Relaxed structures: WS2 on PtSSe

In the stack, the two sheets are strained by up to about 3% to share a cell.

The stack (Pt3S11Se3W4), relaxed in r2SCAN+rVV10:
21
Lattice="6.2967 0 0 -3.1483 5.4531 0 0 0 23.1624" pbc="T T F"
S -1.047 1.818 7.013
S 2.098 3.637 7.013
S -1.05 5.452 7.013
Pt 0 0 8.227
Pt 3.149 1.818 8.222
Pt 0 3.636 8.226
Se 4.194 0.004 9.562
Se 1.056 1.817 9.558
Se 4.196 3.632 9.563
S 0.305 1.989 13.032
S 3.458 1.987 13.023
S -1.261 4.717 13.026
S 1.888 4.712 13.028
W 0.311 0.17 14.6
W 3.459 0.17 14.599
W -1.266 2.898 14.6
W 1.884 2.896 14.6
S 0.309 1.988 16.173
S 3.457 1.987 16.172
S -1.264 4.715 16.172
S 1.884 4.714 16.172
